Relaxed structures from a DFT study of Rh(CH2CHCHCH)Cp adsorbed on Rh(111)

They can include metastable forms and reference structures, such as a clean host or a free molecule. Learned potentials proposed many of the starting structures, and made any amorphous part.

A slab (C9H10Rh101), relaxed in rev-vdW-DF2 with the first 50 atoms held:
120
Lattice="13.4753 0 0 -6.7377 11.67 0 0 0 25" pbc="T T F"
Rh 0 1.556 6
Rh 2.695 1.556 6
Rh 5.39 1.556 6
Rh 8.085 1.556 6
Rh 10.78 1.556 6
Rh -1.347 3.89 6
Rh 1.348 3.89 6
Rh 4.043 3.89 6
Rh 6.738 3.89 6
Rh 9.433 3.89 6
Rh -2.695 6.224 6
Rh 0 6.224 6
Rh 2.695 6.224 6
Rh 5.39 6.224 6
Rh 8.085 6.224 6
Rh -4.043 8.558 6
Rh -1.347 8.558 6
Rh 1.348 8.558 6
Rh 4.043 8.558 6
Rh 6.738 8.558 6
Rh -5.39 10.892 6
Rh -2.695 10.892 6
Rh 0 10.892 6
Rh 2.695 10.892 6
Rh 5.39 10.892 6
Rh 1.348 0.778 8.2
Rh 4.043 0.778 8.2
Rh 6.738 0.778 8.2
Rh 9.433 0.778 8.2
Rh 12.128 0.778 8.2
Rh 0 3.112 8.2
Rh 2.695 3.112 8.2
Rh 5.39 3.112 8.2
Rh 8.085 3.112 8.2
Rh 10.78 3.112 8.2
Rh -1.347 5.446 8.2
Rh 1.348 5.446 8.2
Rh 4.043 5.446 8.2
Rh 6.738 5.446 8.2
Rh 9.433 5.446 8.2
Rh -2.695 7.78 8.2
Rh 0 7.78 8.2
Rh 2.695 7.78 8.2
Rh 5.39 7.78 8.2
Rh 8.085 7.78 8.2
Rh -4.043 10.114 8.2
Rh -1.347 10.114 8.2
Rh 1.348 10.114 8.2
Rh 4.043 10.114 8.2
Rh 6.738 10.114 8.2
Rh 9.428 7.006 10.348
Rh -2.683 9.334 10.348
Rh -1.349 2.338 10.359
Rh 1.348 2.333 10.36
Rh 4.043 2.334 10.359
Rh 6.74 2.339 10.36
Rh 9.431 2.344 10.359
Rh -2.697 4.687 10.377
Rh -0.002 4.672 10.364
Rh 2.695 4.67 10.359
Rh 5.394 4.675 10.362
Rh 8.084 4.685 10.376
Rh -1.354 7.006 10.372
Rh 1.346 7.004 10.359
Rh 4.048 7.006 10.361
Rh 6.744 7.006 10.384
Rh -0.004 9.338 10.362
Rh 2.699 9.337 10.364
Rh 5.408 9.324 10.39
Rh 8.081 9.323 10.382
Rh -6.73 11.663 10.358
Rh -4.041 11.659 10.373
Rh -1.346 11.668 10.366
Rh 1.344 11.668 10.359
Rh 4.047 11.666 10.361
Rh -0.002 1.565 12.53
Rh 2.698 1.563 12.53
Rh 5.391 1.558 12.531
Rh 8.087 1.555 12.532
Rh 10.78 1.557 12.528
Rh -1.343 3.886 12.53
Rh 1.35 3.888 12.53
Rh 4.041 3.885 12.531
Rh 6.733 3.883 12.534
Rh 9.428 3.867 12.527
Rh 0.013 6.226 12.53
Rh 2.691 6.222 12.531
Rh 5.357 6.205 12.528
Rh -4.022 8.593 12.537
Rh 1.347 8.56 12.534
Rh 4.026 8.556 12.533
Rh -5.398 10.921 12.526
Rh 0.017 10.904 12.53
Rh 2.696 10.896 12.53
Rh 5.378 10.911 12.526
Rh -2.691 6.205 12.573
Rh 8.074 6.21 12.604
Rh -1.311 8.558 12.585
Rh -2.685 10.914 12.558
Rh 6.718 8.569 12.716
C -3.731 7.493 14.255
H -2.884 6.74 14.454
C 8.46 6.899 14.629
Rh -2.736 9.325 14.671
C 7.199 7.623 14.761
C 6.988 9.028 14.795
H 7.846 9.692 14.924
H 6.363 6.991 15.083
H 8.495 5.944 15.174
H 6.046 9.388 15.217
H 4.656 0.461 15.476
H -0.158 10.244 15.726
C -2.214 11.137 15.896
C -1.196 10.141 16.034
C -3.441 10.595 16.403
H -4.397 11.111 16.435
C -1.789 8.978 16.628
C -3.179 9.264 16.848
H -1.274 8.052 16.869
H -3.91 8.581 17.275

A slab (C9H10Rh101), relaxed in rev-vdW-DF2 with the first 50 atoms held:
120
Lattice="13.4753 0 0 -6.7377 11.67 0 0 0 25" pbc="T T F"
Rh 0 1.556 6
Rh 2.695 1.556 6
Rh 5.39 1.556 6
Rh 8.085 1.556 6
Rh 10.78 1.556 6
Rh -1.347 3.89 6
Rh 1.348 3.89 6
Rh 4.043 3.89 6
Rh 6.738 3.89 6
Rh 9.433 3.89 6
Rh -2.695 6.224 6
Rh 0 6.224 6
Rh 2.695 6.224 6
Rh 5.39 6.224 6
Rh 8.085 6.224 6
Rh -4.043 8.558 6
Rh -1.347 8.558 6
Rh 1.348 8.558 6
Rh 4.043 8.558 6
Rh 6.738 8.558 6
Rh -5.39 10.892 6
Rh -2.695 10.892 6
Rh 0 10.892 6
Rh 2.695 10.892 6
Rh 5.39 10.892 6
Rh 1.348 0.778 8.2
Rh 4.043 0.778 8.2
Rh 6.738 0.778 8.2
Rh 9.433 0.778 8.2
Rh 12.128 0.778 8.2
Rh 0 3.112 8.2
Rh 2.695 3.112 8.2
Rh 5.39 3.112 8.2
Rh 8.085 3.112 8.2
Rh 10.78 3.112 8.2
Rh -1.347 5.446 8.2
Rh 1.348 5.446 8.2
Rh 4.043 5.446 8.2
Rh 6.738 5.446 8.2
Rh 9.433 5.446 8.2
Rh -2.695 7.78 8.2
Rh 0 7.78 8.2
Rh 2.695 7.78 8.2
Rh 5.39 7.78 8.2
Rh 8.085 7.78 8.2
Rh -4.043 10.114 8.2
Rh -1.347 10.114 8.2
Rh 1.348 10.114 8.2
Rh 4.043 10.114 8.2
Rh 6.738 10.114 8.2
Rh -0.005 0.014 10.376
Rh 2.69 0.003 10.357
Rh 5.39 0.001 10.357
Rh 8.09 0.004 10.357
Rh 10.783 0.024 10.383
Rh -1.346 2.334 10.395
Rh 1.328 2.328 10.39
Rh 4.036 2.333 10.36
Rh 6.742 2.335 10.361
Rh 9.439 2.337 10.373
Rh -2.688 4.66 10.354
Rh -0.004 4.664 10.362
Rh 2.692 4.663 10.36
Rh 5.393 4.667 10.36
Rh 8.103 4.655 10.388
Rh -1.344 6.998 10.361
Rh 1.344 6.998 10.358
Rh 4.045 7.002 10.357
Rh 6.746 6.994 10.363
Rh 9.433 6.996 10.364
Rh -5.393 9.342 10.361
Rh -2.696 9.336 10.358
Rh 0.001 9.336 10.357
Rh 2.699 9.341 10.357
Rh 5.391 9.345 10.358
Rh 8.059 1.534 12.523
Rh 2.716 1.558 12.523
Rh 5.388 1.553 12.53
Rh 1.363 3.91 12.53
Rh 4.049 3.891 12.533
Rh 6.728 3.885 12.535
Rh 0.022 6.244 12.531
Rh 2.704 6.227 12.53
Rh 5.389 6.221 12.531
Rh 8.077 6.227 12.537
Rh -2.692 6.253 12.523
Rh 4.043 8.548 12.529
Rh 6.738 8.549 12.531
Rh -4.043 8.561 12.526
Rh -1.343 8.564 12.524
Rh 1.353 8.561 12.529
Rh -5.377 10.873 12.523
Rh -2.689 10.89 12.527
Rh -0.003 10.886 12.53
Rh 2.683 10.873 12.532
Rh 5.379 10.854 12.514
Rh 10.774 1.539 12.631
Rh -1.325 3.942 12.557
Rh 9.417 3.885 12.602
Rh 0.031 1.546 12.736
C 10.293 2.765 14.499
C 11.281 1.731 14.693
C -0.751 1.995 14.725
Rh -2.747 4.782 14.654
C 0.229 0.976 14.822
H 9.311 2.495 14.917
H -0.456 3.026 14.95
H 6.655 11.609 14.992
H 10.955 0.801 15.183
H 1.224 1.226 15.195
H -2.104 7.668 15.281
C -2.36 6.726 15.762
H 8.868 6.794 15.817
H -0.352 5.787 16.117
C 9.79 6.269 16.057
C -1.434 5.734 16.212
C 9.895 4.993 16.692
C -2.185 4.661 16.787
H 9.064 4.384 17.04
H -1.771 3.756 17.227

A slab (C9H10Rh101), relaxed in rev-vdW-DF2 with the first 50 atoms held:
120
Lattice="13.4753 0 0 -6.7377 11.67 0 0 0 25" pbc="T T F"
Rh 0 1.556 6
Rh 2.695 1.556 6
Rh 5.39 1.556 6
Rh 8.085 1.556 6
Rh 10.78 1.556 6
Rh -1.347 3.89 6
Rh 1.348 3.89 6
Rh 4.043 3.89 6
Rh 6.738 3.89 6
Rh 9.433 3.89 6
Rh -2.695 6.224 6
Rh 0 6.224 6
Rh 2.695 6.224 6
Rh 5.39 6.224 6
Rh 8.085 6.224 6
Rh -4.043 8.558 6
Rh -1.347 8.558 6
Rh 1.348 8.558 6
Rh 4.043 8.558 6
Rh 6.738 8.558 6
Rh -5.39 10.892 6
Rh -2.695 10.892 6
Rh 0 10.892 6
Rh 2.695 10.892 6
Rh 5.39 10.892 6
Rh 1.348 0.778 8.2
Rh 4.043 0.778 8.2
Rh 6.738 0.778 8.2
Rh 9.433 0.778 8.2
Rh 12.128 0.778 8.2
Rh 0 3.112 8.2
Rh 2.695 3.112 8.2
Rh 5.39 3.112 8.2
Rh 8.085 3.112 8.2
Rh 10.78 3.112 8.2
Rh -1.347 5.446 8.2
Rh 1.348 5.446 8.2
Rh 4.043 5.446 8.2
Rh 6.738 5.446 8.2
Rh 9.433 5.446 8.2
Rh -2.695 7.78 8.2
Rh 0 7.78 8.2
Rh 2.695 7.78 8.2
Rh 5.39 7.78 8.2
Rh 8.085 7.78 8.2
Rh -4.043 10.114 8.2
Rh -1.347 10.114 8.2
Rh 1.348 10.114 8.2
Rh 4.043 10.114 8.2
Rh 6.738 10.114 8.2
Rh 2.686 0.001 10.364
Rh 5.383 0.005 10.358
Rh -1.348 2.332 10.362
Rh 1.349 2.335 10.362
Rh 6.734 2.333 10.354
Rh 9.434 2.33 10.361
Rh 4.039 2.354 10.387
Rh -2.695 4.667 10.36
Rh 0.007 4.668 10.362
Rh 2.704 4.675 10.391
Rh 5.386 4.671 10.365
Rh 8.082 4.668 10.358
Rh -1.346 7.002 10.362
Rh 1.363 6.991 10.383
Rh 4.047 7.004 10.366
Rh 6.721 7.004 10.383
Rh 9.428 7.002 10.358
Rh -2.701 9.337 10.36
Rh 0.003 9.33 10.363
Rh 2.705 9.327 10.371
Rh 5.397 9.337 10.356
Rh 8.075 9.338 10.361
Rh 1.35 11.664 10.358
Rh 4.048 11.661 10.372
Rh 6.729 11.664 10.37
Rh -0.007 1.544 12.538
Rh 2.685 1.548 12.536
Rh 5.394 1.547 12.527
Rh 8.083 1.555 12.528
Rh 10.783 1.554 12.534
Rh -1.353 3.888 12.532
Rh 1.316 3.873 12.533
Rh 6.763 3.866 12.516
Rh 9.44 3.884 12.53
Rh -2.696 6.222 12.53
Rh -0.02 6.218 12.531
Rh 8.109 6.217 12.532
Rh -4.048 8.558 12.532
Rh -1.363 8.558 12.531
Rh 1.303 8.581 12.527
Rh -5.383 10.895 12.53
Rh -2.699 10.889 12.532
Rh -0.016 10.898 12.529
Rh 2.668 10.92 12.528
Rh 2.675 6.232 12.612
Rh 5.444 6.202 12.554
Rh 6.753 8.535 12.557
Rh 3.992 8.579 12.574
Rh 5.378 10.888 12.582
Rh 4.035 3.866 12.651
C 4.259 5.657 14.536
C 3.508 8.097 14.494
H 5.32 6.021 14.599
C 4.053 4.246 14.746
C 3.243 6.67 14.674
Rh 5.355 9.15 14.671
H 2.72 8.717 14.954
H 4.905 3.681 15.14
H 3.084 3.948 15.162
H 2.35 6.393 15.254
H -5.377 9.944 15.464
H 12.885 0.134 15.703
C 7.113 9.784 15.896
C 6.081 10.768 16.025
H 7.156 7.603 16.45
C 6.612 8.544 16.413
C 4.943 10.146 16.633
C 5.276 8.771 16.867
H 3.997 10.63 16.862
H 4.621 8.024 17.309

A slab (C9H10Rh101), relaxed in rev-vdW-DF2 with the first 50 atoms held:
120
Lattice="13.4753 0 0 -6.7377 11.67 0 0 0 25" pbc="T T F"
Rh 0 1.556 6
Rh 2.695 1.556 6
Rh 5.39 1.556 6
Rh 8.085 1.556 6
Rh 10.78 1.556 6
Rh -1.347 3.89 6
Rh 1.348 3.89 6
Rh 4.043 3.89 6
Rh 6.738 3.89 6
Rh 9.433 3.89 6
Rh -2.695 6.224 6
Rh 0 6.224 6
Rh 2.695 6.224 6
Rh 5.39 6.224 6
Rh 8.085 6.224 6
Rh -4.043 8.558 6
Rh -1.347 8.558 6
Rh 1.348 8.558 6
Rh 4.043 8.558 6
Rh 6.738 8.558 6
Rh -5.39 10.892 6
Rh -2.695 10.892 6
Rh 0 10.892 6
Rh 2.695 10.892 6
Rh 5.39 10.892 6
Rh 1.348 0.778 8.2
Rh 4.043 0.778 8.2
Rh 6.738 0.778 8.2
Rh 9.433 0.778 8.2
Rh 12.128 0.778 8.2
Rh 0 3.112 8.2
Rh 2.695 3.112 8.2
Rh 5.39 3.112 8.2
Rh 8.085 3.112 8.2
Rh 10.78 3.112 8.2
Rh -1.347 5.446 8.2
Rh 1.348 5.446 8.2
Rh 4.043 5.446 8.2
Rh 6.738 5.446 8.2
Rh 9.433 5.446 8.2
Rh -2.695 7.78 8.2
Rh 0 7.78 8.2
Rh 2.695 7.78 8.2
Rh 5.39 7.78 8.2
Rh 8.085 7.78 8.2
Rh -4.043 10.114 8.2
Rh -1.347 10.114 8.2
Rh 1.348 10.114 8.2
Rh 4.043 10.114 8.2
Rh 6.738 10.114 8.2
Rh -0.002 0.001 10.358
Rh 2.695 0 10.358
Rh 5.393 0.006 10.36
Rh 8.085 0.01 10.358
Rh 10.777 0.005 10.357
Rh 1.348 2.335 10.358
Rh 4.048 2.337 10.356
Rh 6.742 2.348 10.376
Rh 12.123 2.337 10.356
Rh 9.429 2.357 10.382
Rh -0.005 4.668 10.36
Rh 2.702 4.668 10.361
Rh 5.409 4.66 10.388
Rh 8.084 4.667 10.395
Rh 10.773 4.671 10.373
Rh -1.367 6.99 10.386
Rh 1.345 7 10.359
Rh 4.046 6.998 10.362
Rh 6.741 6.997 10.362
Rh 9.426 6.994 10.354
Rh -2.695 9.331 10.363
Rh -0.01 9.327 10.362
Rh 2.693 9.335 10.36
Rh 5.393 9.332 10.361
Rh 8.082 9.331 10.361
Rh 5.378 1.536 12.526
Rh 8.094 1.519 12.515
Rh 10.793 1.54 12.528
Rh 0.005 1.552 12.529
Rh 2.692 1.554 12.529
Rh -1.322 3.874 12.518
Rh 1.35 3.887 12.529
Rh 4.023 3.889 12.524
Rh 0.013 6.222 12.533
Rh 2.693 6.224 12.531
Rh 5.379 6.242 12.528
Rh -4.041 8.586 12.525
Rh -1.337 8.561 12.54
Rh 1.351 8.557 12.532
Rh 4.036 8.559 12.532
Rh 6.721 8.576 12.529
Rh -5.391 10.897 12.522
Rh -2.69 10.895 12.526
Rh 0.001 10.883 12.53
Rh 2.696 10.883 12.529
Rh 5.388 10.895 12.531
Rh 9.439 3.876 12.632
Rh -2.677 6.22 12.597
Rh 8.067 6.276 12.563
Rh 6.707 3.878 12.739
C 9.918 5.088 14.503
C 8.928 4.057 14.696
C 7.485 4.326 14.727
Rh -3.982 7.106 14.655
C 6.5 3.312 14.825
H -2.575 4.814 14.918
H 7.194 5.359 14.95
H 6.806 2.274 14.998
H 9.25 3.125 15.183
H 5.506 3.568 15.198
H -4.476 10.028 15.269
C -4.287 9.073 15.754
H -2.042 9.012 15.873
H 7.121 8.248 16.049
C -2.999 8.54 16.085
C 8.195 8.135 16.175
C -3.195 7.273 16.714
C 8.866 7.02 16.77
H -2.41 6.617 17.084
H 8.39 6.142 17.201
